Relaxed point defects in Cu2HfSe3 (C2/m)

Each is one defect in a periodic cell, named by the atoms that it adds and removes. Nearby atoms may have rearranged, and its site needn't be the most stable one. Unless it was free, the lattice is the bulk crystal's, which may come from another functional.

One interstitial H atom (Cu16HHf8Se24, charge +1), loosely relaxed in r2SCAN+rVV10:
49
Lattice="-0.7568 -7.6661 6.7217 0.7568 -7.6661 -6.7217 9.5054 -5.7496 0.0245" pbc="T T T"
Hf 3.545 -9.545 -6.375
Se 8.541 -13.397 -5.567
Cu 1.516 -7.664 -5.605
Se 5.282 -11.487 -5.292
Se 2.088 -9.583 -4.276
Cu 4.388 -13.416 -3.712
Cu 4.406 -9.63 -3.73
Cu 5.886 -11.527 -2.981
Cu 5.794 -7.702 -2.929
H 8.851 -8.803 -2.577
Se 8.216 -15.279 -2.417
Se 8.209 -11.459 -2.444
Se 5.02 -13.399 -1.411
Se 5.018 -9.565 -1.417
Se 5.031 -5.732 -1.431
Cu 8.808 -17.199 -1.078
Cu 8.815 -13.362 -1.085
Se 1.763 -11.483 -1.134
Cu 8.854 -9.621 -1.06
Se 1.773 -7.65 -1.136
Se 1.788 -3.807 -1.134
Hf 6.774 -15.305 -0.316
Hf 6.745 -11.493 -0.329
Hf 6.696 -7.626 -0.244
Hf 2.777 -13.385 0.338
Hf 2.759 -9.565 0.335
Hf 2.773 -5.738 0.341
Se 7.785 -13.369 1.137
Cu 0.743 -11.501 1.1
Se 7.805 -9.54 1.109
Cu 0.743 -7.661 1.09
Cu 0.778 -3.822 1.114
Se 7.781 -17.219 1.152
Se 4.53 -15.304 1.443
Se 4.526 -11.455 1.435
Se 4.515 -7.644 1.448
Se 1.339 -13.414 2.443
Se 1.309 -9.58 2.438
Se 1.318 -5.757 2.437
Cu 3.676 -13.389 2.976
Cu 3.624 -9.583 3.012
Cu 5.139 -11.472 3.746
Cu 5.129 -7.675 3.756
Se 7.39 -15.11 4.207
Se 7.465 -11.454 4.307
Se 4.267 -9.561 5.315
Se 1.024 -7.652 5.588
Cu 8.094 -13.336 5.69
Hf 6.01 -11.468 6.409

One interstitial H atom (Cu16HHf8Se24, charge -1), loosely relaxed in r2SCAN+rVV10:
49
Lattice="-0.7568 -7.6661 6.7217 0.7568 -7.6661 -6.7217 9.5054 -5.7496 0.0245" pbc="T T T"
Hf 3.517 -9.537 -6.426
Se 8.515 -13.432 -5.58
Cu 1.493 -7.685 -5.633
Se 5.263 -11.497 -5.311
Se 2.088 -9.611 -4.328
Se 2.05 -5.873 -4.192
Cu 4.449 -13.441 -3.775
Cu 4.426 -9.559 -3.765
Cu 5.881 -11.494 -2.999
Cu 5.86 -7.64 -3.009
Se 8.221 -11.492 -2.46
Se 8.207 -15.354 -2.409
Se 8.183 -7.635 -2.441
Se 1.787 -11.514 -1.457
Se 5.003 -13.41 -1.433
Se 4.997 -9.603 -1.425
Se 5.021 -5.752 -1.419
Cu 8.806 -13.416 -1.112
Cu 8.803 -9.566 -1.13
Se 1.757 -7.771 -1.105
Se 1.772 -3.843 -1.15
Cu 8.918 -17.217 -0.953
Hf 6.783 -11.514 -0.362
Hf 6.732 -15.325 -0.342
Hf 6.743 -7.68 -0.337
Hf 2.705 -13.186 0.349
Hf 2.761 -5.801 0.289
Hf 2.698 -9.831 0.353
H 2.198 -11.501 1.018
Se 7.776 -13.417 1.118
Se 7.792 -9.584 1.104
Cu 0.75 -7.691 1.089
Cu 0.756 -3.857 1.065
Se 7.704 -17.227 1.161
Se 4.476 -15.28 1.407
Se 4.486 -7.716 1.392
Cu 0.543 -11.516 1.473
Se 4.653 -11.497 1.468
Se 1.345 -5.777 2.393
Se 1.295 -9.504 2.541
Cu 3.617 -13.34 3.009
Cu 3.623 -9.62 2.997
Cu 5.142 -7.712 3.691
Cu 5.172 -11.481 3.776
Se 7.48 -11.437 4.349
Se 4.259 -9.581 5.299
Cu 8.034 -13.404 5.633
Se 0.991 -7.595 5.614
Hf 6.002 -11.504 6.416

One interstitial H atom (Cu16HHf8Se24, atomic moments summing to 0.8 μB), loosely relaxed in r2SCAN+rVV10:
49
Lattice="-0.7568 -7.6661 6.7217 0.7568 -7.6661 -6.7217 9.5054 -5.7496 0.0245" pbc="T T T"
Hf 3.519 -9.564 -6.41
Se 8.524 -13.427 -5.575
Cu 1.49 -7.693 -5.639
Se 5.265 -11.492 -5.301
Se 2.075 -9.614 -4.311
Se 2.051 -5.848 -4.239
Cu 4.405 -13.419 -3.745
Cu 4.398 -9.568 -3.737
Cu 5.883 -11.496 -2.994
Cu 5.875 -7.658 -2.995
Se 8.19 -15.317 -2.43
Se 8.219 -11.484 -2.447
Se 8.198 -7.642 -2.432
Se 5.003 -13.402 -1.421
Se 5.004 -9.596 -1.418
Se 5.011 -5.763 -1.42
Se 1.722 -11.511 -1.324
Cu 8.806 -17.223 -1.065
Cu 8.805 -13.408 -1.103
Cu 8.802 -9.567 -1.109
Se 1.764 -7.733 -1.12
Se 1.766 -3.842 -1.15
Hf 6.785 -11.501 -0.351
Hf 6.743 -15.314 -0.335
Hf 6.756 -7.68 -0.328
Hf 2.748 -13.292 0.34
Hf 2.747 -9.716 0.342
Hf 2.763 -5.773 0.31
Se 7.777 -13.41 1.128
H 2.259 -11.505 1.13
Se 7.782 -9.584 1.124
Cu 0.74 -7.685 1.08
Cu 0.74 -3.855 1.07
Se 7.764 -17.232 1.157
Cu 0.672 -11.518 1.183
Se 4.494 -15.308 1.418
Se 4.497 -7.685 1.415
Se 4.623 -11.497 1.481
Se 1.321 -5.774 2.409
Se 1.296 -9.535 2.487
Cu 3.635 -13.396 2.986
Cu 3.639 -9.596 2.987
Cu 5.111 -7.681 3.727
Cu 5.121 -11.509 3.795
Se 7.449 -11.473 4.318
Se 4.256 -9.585 5.302
Cu 8.036 -13.406 5.635
Se 0.999 -7.624 5.602
Hf 6.005 -11.514 6.42
